Relaxed structures: P-3m1 TiSe2(0001) on R-3m Sb(0001)

13 cells of TiSe2(0001) on 9 of Sb(0001), with [2-750] along [1-210]; the film is strained by +1.6% and +1.6% in the plane and −0.7% along its normal. The learned potential PET-MAD placed the film on the substrate, for up to three pairs of terminations. DFT then relaxed up to 6 Å on each side of the interface, with the rest of the substrate held and the rest of the film rigid, and the same atoms of each slab alone.

The interface (72 Sb, 52 Se and 26 Ti atoms), relaxed in r2SCAN+rVV10:
150
Lattice="12.989 0 0 -6.4945 11.2488 0 0 0 38.4" pbc="T T F"
Sb 0.001 0.005 6.752
Sb 4.33 0.005 6.752
Sb 8.66 0.005 6.752
Sb -2.164 3.755 6.752
Sb 2.166 3.755 6.752
Sb 6.495 3.755 6.752
Sb -4.329 7.504 6.752
Sb 0.001 7.504 6.752
Sb 4.33 7.504 6.752
Sb 2.168 1.255 8.253
Sb 6.497 1.255 8.253
Sb 10.827 1.255 8.253
Sb 0.003 5.004 8.253
Sb 4.332 5.004 8.253
Sb 8.662 5.004 8.253
Sb -2.162 8.754 8.253
Sb 2.168 8.754 8.253
Sb 6.497 8.754 8.253
Sb 0.005 2.503 10.573
Sb 4.335 2.503 10.573
Sb 8.664 2.503 10.573
Sb -2.16 6.253 10.573
Sb 2.17 6.253 10.573
Sb 6.499 6.253 10.573
Sb -4.325 10.002 10.573
Sb 0.005 10.002 10.573
Sb 4.335 10.002 10.573
Sb 0 0 12.062
Sb 4.33 0 12.062
Sb 8.659 0 12.062
Sb -2.165 3.75 12.062
Sb 2.165 3.75 12.062
Sb 6.495 3.75 12.062
Sb -4.33 7.499 12.062
Sb 0 7.499 12.062
Sb 4.33 7.499 12.062
Sb 2.165 1.25 14.324
Sb 6.495 1.25 14.324
Sb 10.824 1.25 14.324
Sb 0 5 14.324
Sb 4.33 5 14.324
Sb 8.659 5 14.324
Sb -2.165 8.749 14.324
Sb 2.165 8.749 14.324
Sb 6.495 8.749 14.324
Sb -0.006 2.505 15.832
Sb 4.321 2.503 15.832
Sb 8.656 2.504 15.832
Sb -2.167 6.251 15.833
Sb 2.158 6.251 15.832
Sb 6.489 6.252 15.834
Sb -4.335 10.001 15.833
Sb -0.004 9.999 15.832
Sb 4.325 10.002 15.833
Sb -2.139 3.725 18.137
Sb 2.168 3.788 18.137
Sb 6.5 3.781 18.124
Sb -0.039 7.486 18.138
Sb 4.325 7.529 18.089
Sb 8.633 7.488 18.087
Sb -6.474 11.238 18.088
Sb -2.196 11.243 18.125
Sb 2.176 11.23 18.127
Sb 10.858 1.216 19.636
Sb 2.144 1.277 19.634
Sb 6.485 1.256 19.597
Sb 8.685 5.005 19.631
Sb 4.334 5.054 19.636
Sb -2.22 8.734 19.637
Sb 2.144 8.725 19.634
Sb 6.49 8.752 19.623
Sb -0.005 5 19.683
Se 0.525 2.94 22.677
Se -1.986 5.564 22.678
Se 1.542 6.424 22.675
Se 5.02 7.275 22.707
Se -4.46 8.149 22.707
Se 6.02 10.753 22.709
Se 3.059 0.34 22.762
Se 9.98 2.107 22.759
Se 4.032 3.777 22.751
Se 7.49 4.668 22.766
Se -0.936 9.042 22.752
Se 2.53 9.917 22.766
Se 6.526 1.225 22.851
Ti 1.028 0.938 24.23
Ti -1.468 3.553 24.197
Ti 2.023 4.401 24.193
Ti 9.014 6.145 24.232
Ti -0.458 6.994 24.194
Ti 3.037 7.873 24.227
Ti 6.526 8.738 24.229
Ti 10.535 0.098 24.267
Ti 4.514 1.792 24.311
Ti 8.011 2.697 24.315
Ti 5.505 5.279 24.26
Ti -2.96 9.576 24.262
Ti 0.55 10.46 24.314
Se 12.037 1.539 25.715
Se 2.497 2.388 25.73
Se 9.548 4.138 25.731
Se 0.034 4.977 25.685
Se 3.503 5.839 25.711
Se 7.024 6.717 25.718
Se -2.449 7.55 25.713
Se 1.045 8.402 25.729
Se 4.541 9.298 25.719
Se -4.968 10.161 25.719
Se 8.553 0.655 25.778
Se 6.007 3.266 25.777
Se -1.473 11.007 25.777
Se 3.034 0.366 28.744
Se 6.531 1.232 28.744
Se 10.028 2.097 28.744
Se 0.536 2.962 28.744
Se 4.033 3.827 28.744
Se 7.53 4.693 28.744
Se -1.962 5.558 28.744
Se 1.535 6.423 28.744
Se 5.032 7.289 28.744
Se -4.46 8.154 28.744
Se -0.963 9.019 28.744
Se 2.534 9.884 28.744
Se 6.031 10.75 28.744
Ti 10.524 0.064 30.244
Ti 1.032 0.929 30.244
Ti 4.529 1.795 30.244
Ti 8.026 2.66 30.244
Ti -1.466 3.525 30.244
Ti 2.031 4.391 30.244
Ti 5.528 5.256 30.244
Ti 9.025 6.121 30.244
Ti -0.467 6.987 30.244
Ti 3.03 7.852 30.244
Ti 6.527 8.717 30.244
Ti -2.965 9.582 30.244
Ti 0.532 10.448 30.244
Se 8.53 0.653 31.741
Se 12.027 1.518 31.741
Se 2.535 2.384 31.741
Se 6.032 3.249 31.741
Se 9.529 4.114 31.741
Se 0.037 4.98 31.741
Se 3.534 5.845 31.741
Se 7.031 6.71 31.741
Se -2.461 7.575 31.741
Se 1.036 8.441 31.741
Se 4.533 9.306 31.741
Se -4.959 10.171 31.741
Se -1.462 11.037 31.741

The strained slab of P-3m1 TiSe2(0001) alone (52 Se and 26 Ti atoms), relaxed in r2SCAN+rVV10:
78
Lattice="12.989 0 0 -6.4945 11.2488 0 0 0 22.4" pbc="T T F"
Se 3.031 0.365 6.627
Se 6.528 1.23 6.628
Se 10.025 2.096 6.627
Se 0.533 2.961 6.627
Se 4.03 3.826 6.627
Se 7.527 4.692 6.627
Se -1.965 5.557 6.627
Se 1.532 6.423 6.627
Se 5.029 7.288 6.628
Se -4.462 8.153 6.628
Se -0.965 9.018 6.627
Se 2.531 9.883 6.628
Se 6.029 10.749 6.628
Ti 10.52 0.08 8.128
Ti 1.029 0.944 8.128
Ti 4.526 1.81 8.128
Ti 8.024 2.675 8.127
Ti -1.467 3.541 8.128
Ti 2.03 4.406 8.127
Ti 5.527 5.271 8.128
Ti 9.023 6.137 8.129
Ti -0.47 7.002 8.127
Ti 3.027 7.867 8.128
Ti 6.523 8.732 8.126
Ti -2.969 9.598 8.127
Ti 0.529 10.463 8.128
Se 8.529 0.655 9.623
Se 12.026 1.521 9.623
Se 2.534 2.386 9.623
Se 6.031 3.251 9.623
Se 9.528 4.117 9.623
Se 0.036 4.982 9.623
Se 3.533 5.847 9.623
Se 7.03 6.713 9.623
Se -2.462 7.578 9.623
Se 1.035 8.443 9.623
Se 4.532 9.308 9.623
Se -4.96 10.174 9.623
Se -1.463 11.039 9.623
Se 3.034 0.366 12.668
Se 6.531 1.231 12.668
Se 10.028 2.097 12.668
Se 0.536 2.962 12.668
Se 4.033 3.827 12.668
Se 7.53 4.693 12.668
Se -1.962 5.558 12.668
Se 1.535 6.423 12.668
Se 5.032 7.289 12.668
Se -4.46 8.154 12.668
Se -0.963 9.019 12.668
Se 2.534 9.884 12.668
Se 6.031 10.75 12.668
Ti 10.524 0.064 14.168
Ti 1.032 0.929 14.168
Ti 4.529 1.795 14.168
Ti 8.026 2.66 14.168
Ti -1.466 3.525 14.168
Ti 2.031 4.391 14.168
Ti 5.528 5.256 14.168
Ti 9.025 6.121 14.168
Ti -0.467 6.987 14.168
Ti 3.03 7.852 14.168
Ti 6.527 8.717 14.168
Ti -2.965 9.582 14.168
Ti 0.532 10.448 14.168
Se 8.53 0.653 15.664
Se 12.027 1.518 15.664
Se 2.535 2.384 15.664
Se 6.032 3.249 15.664
Se 9.529 4.114 15.664
Se 0.037 4.979 15.664
Se 3.534 5.845 15.664
Se 7.031 6.71 15.664
Se -2.461 7.575 15.664
Se 1.036 8.441 15.664
Se 4.533 9.306 15.664
Se -4.959 10.171 15.664
Se -1.462 11.037 15.664
